Relaxed structures: Fm-3m SrF2(110) on R-3m RbNdS2(10-14)

3 cells of SrF2(110) on 2 of RbNdS2(10-14), with [1-10] along [1-210]; the film is strained by +4.4% and +2.8% in the plane and −3.0% along its normal. The learned potential PET-MAD placed the film on the substrate, for up to three pairs of terminations. DFT then relaxed up to 6 Å on each side of the interface, with the rest of the substrate held and the rest of the film rigid, and the same atoms of each slab alone.

The interface (54 F, 12 Nd, 12 Rb, 24 S and 27 Sr atoms), relaxed in r2SCAN+rVV10:
129
Lattice="4.1958 0 0 0 18.0893 0 0 0 48" pbc="T T F"
S 0.003 1.717 6.886
Rb 2.103 8.158 6.898
S 0.003 10.762 6.886
Rb 2.103 17.202 6.898
Nd 2.098 3.547 7.197
S 0.001 5.561 7.248
Nd 2.098 12.592 7.197
S 0.001 14.605 7.248
S 2.098 3.72 10.002
S 2.098 12.765 10.002
Rb 0.002 1.155 10.15
Nd 4.195 5.734 10.129
Rb 0.002 10.2 10.15
Nd 4.195 14.779 10.129
S 2.097 7.674 10.326
S 2.097 16.719 10.326
S 0 5.791 13.069
S 0 14.835 13.069
Rb 2.098 3.205 13.274
Nd 2.098 7.728 13.274
Rb 2.098 12.25 13.274
Nd 2.098 16.772 13.274
S 0 0.62 13.48
S 0 9.665 13.48
S 2.098 7.737 16.137
S 2.098 16.782 16.137
Nd 0 0.629 16.343
Rb 0 5.152 16.343
Nd 0 9.674 16.343
Rb 0 14.196 16.343
S 2.098 2.567 16.548
S 2.098 11.611 16.548
S 0.001 0.685 19.249
S 0.001 9.687 19.187
Rb 2.099 7.13 19.412
Nd 2.099 11.628 19.391
Rb 2.099 16.178 19.395
Nd 2.099 2.608 19.46
S 0.001 13.548 19.565
S 0.001 4.56 19.664
S 2.099 2.758 22.347
S 2.099 11.631 22.256
Rb 0.002 9.186 22.393
Nd 0.001 13.543 22.398
Nd 0.002 4.798 22.518
S 2.099 15.45 22.507
S 2.099 6.647 22.742
Rb 0.002 0 22.786
F 0.002 13.562 24.836
F 0.002 4.231 24.874
F 0.002 10.142 25.148
F 0.002 1.402 25.277
Sr 2.1 2.733 25.279
Sr 2.1 8.696 25.311
F 0.002 7.461 25.391
Sr 2.1 15.048 25.354
F 0.002 16.364 25.36
Sr 0.002 11.793 26.979
F 2.1 4.318 27.1
Sr 0.002 5.821 27.108
F 2.1 10.353 27.136
F 2.1 13.318 27.065
F 2.1 1.276 27.227
F 2.1 7.229 27.25
Sr 0.002 17.917 27.216
F 2.1 16.485 27.297
F 0.002 4.293 29.112
F 0.002 7.355 29.135
Sr 2.1 8.844 29.147
F 0.002 10.337 29.086
F 0.002 13.354 29.065
F 0.002 1.371 29.176
Sr 2.1 2.825 29.167
Sr 2.1 14.835 29.156
F 0.002 16.313 29.171
F 2.1 1.27 31.11
F 2.1 4.343 31.11
Sr 0.003 5.821 31.11
F 2.1 7.3 31.11
F 2.1 10.373 31.11
Sr 0.003 11.851 31.11
F 2.1 13.33 31.11
F 2.1 16.402 31.11
Sr 0.003 17.881 31.11
F 0.003 1.328 33.089
Sr 2.1 2.806 33.089
F 0.002 4.285 33.089
F 0.003 7.358 33.089
Sr 2.1 8.836 33.089
F 0.002 10.315 33.089
F 0.003 13.387 33.089
Sr 2.1 14.866 33.089
F 0.002 16.345 33.089
F 2.1 1.27 35.068
F 2.1 4.343 35.068
Sr 0.003 5.821 35.068
F 2.1 7.3 35.068
F 2.1 10.373 35.068
Sr 0.003 11.851 35.068
F 2.1 13.33 35.068
F 2.1 16.402 35.068
Sr 0.003 17.881 35.068
Sr 2.099 2.807 37.016
Sr 2.099 8.836 37.016
Sr 2.099 14.866 37.016
F 0.003 1.323 37.057
F 0.003 4.29 37.056
F 0.003 7.353 37.057
F 0.003 10.319 37.056
F 0.003 13.383 37.057
F 0.003 16.349 37.056
F 2.101 1.269 39.004
F 2.101 4.346 39.002
F 2.101 7.299 39.004
F 2.101 10.376 39.002
F 2.101 13.328 39.004
F 2.101 16.405 39.002
Sr 0.001 5.823 39.116
Sr 0.001 11.853 39.116
Sr 0.001 17.883 39.116
Sr 2.099 2.808 40.843
Sr 2.099 8.837 40.843
Sr 2.099 14.867 40.843
F 0.005 1.439 40.982
F 0.004 4.179 40.977
F 0.005 7.469 40.982
F 0.004 10.209 40.977
F 0.005 13.499 40.982
F 0.004 16.239 40.977

The strained slab of Fm-3m SrF2(110) alone (54 F and 27 Sr atoms), relaxed in r2SCAN+rVV10:
81
Lattice="4.1958 0 0 0 18.0893 0 0 0 28.8" pbc="T T F"
F 0.007 1.472 6.507
F 0.005 4.212 6.511
F 0.007 7.502 6.507
F 0.005 10.242 6.511
F 0.007 13.531 6.507
F 0.005 16.271 6.511
Sr 2.101 2.84 6.646
Sr 2.101 8.87 6.646
Sr 2.101 14.9 6.646
Sr 0.003 5.856 8.373
Sr 0.003 11.886 8.373
Sr 0.003 17.915 8.373
F 2.103 1.302 8.485
F 2.103 4.378 8.487
F 2.103 7.331 8.485
F 2.103 10.408 8.487
F 2.103 13.361 8.485
F 2.103 16.438 8.487
F 0.005 1.355 10.433
F 0.004 4.322 10.433
F 0.005 7.385 10.433
F 0.004 10.352 10.433
F 0.005 13.415 10.433
F 0.004 16.382 10.433
Sr 2.101 2.839 10.472
Sr 2.101 8.869 10.472
Sr 2.101 14.899 10.472
F 2.102 1.302 12.421
F 2.102 4.375 12.421
Sr 0.004 5.854 12.421
F 2.102 7.332 12.421
F 2.102 10.405 12.421
Sr 0.004 11.883 12.421
F 2.102 13.362 12.421
F 2.102 16.435 12.421
Sr 0.004 17.913 12.421
F 0.004 1.36 14.4
Sr 2.102 2.839 14.4
F 0.004 4.317 14.4
F 0.004 7.39 14.4
Sr 2.102 8.868 14.4
F 0.004 10.347 14.4
F 0.004 13.42 14.4
Sr 2.102 14.898 14.4
F 0.004 16.377 14.4
F 2.102 1.302 16.379
F 2.102 4.375 16.379
Sr 0.004 5.854 16.379
F 2.102 7.332 16.379
F 2.102 10.405 16.379
Sr 0.004 11.883 16.379
F 2.102 13.362 16.379
F 2.102 16.435 16.379
Sr 0.004 17.913 16.379
Sr 2.101 2.839 18.327
Sr 2.101 8.869 18.327
Sr 2.101 14.899 18.327
F 0.004 1.355 18.368
F 0.004 4.322 18.368
F 0.004 7.385 18.368
F 0.004 10.352 18.368
F 0.004 13.415 18.368
F 0.004 16.381 18.368
F 2.103 1.301 20.315
F 2.103 4.378 20.314
F 2.103 7.331 20.315
F 2.103 10.408 20.314
F 2.103 13.361 20.315
F 2.103 16.438 20.314
Sr 0.003 5.856 20.427
Sr 0.003 11.885 20.427
Sr 0.003 17.915 20.427
Sr 2.101 2.84 22.154
Sr 2.101 8.87 22.154
Sr 2.101 14.899 22.154
F 0.007 1.472 22.293
F 0.005 4.212 22.288
F 0.007 7.501 22.293
F 0.005 10.241 22.288
F 0.007 13.531 22.293
F 0.005 16.271 22.288
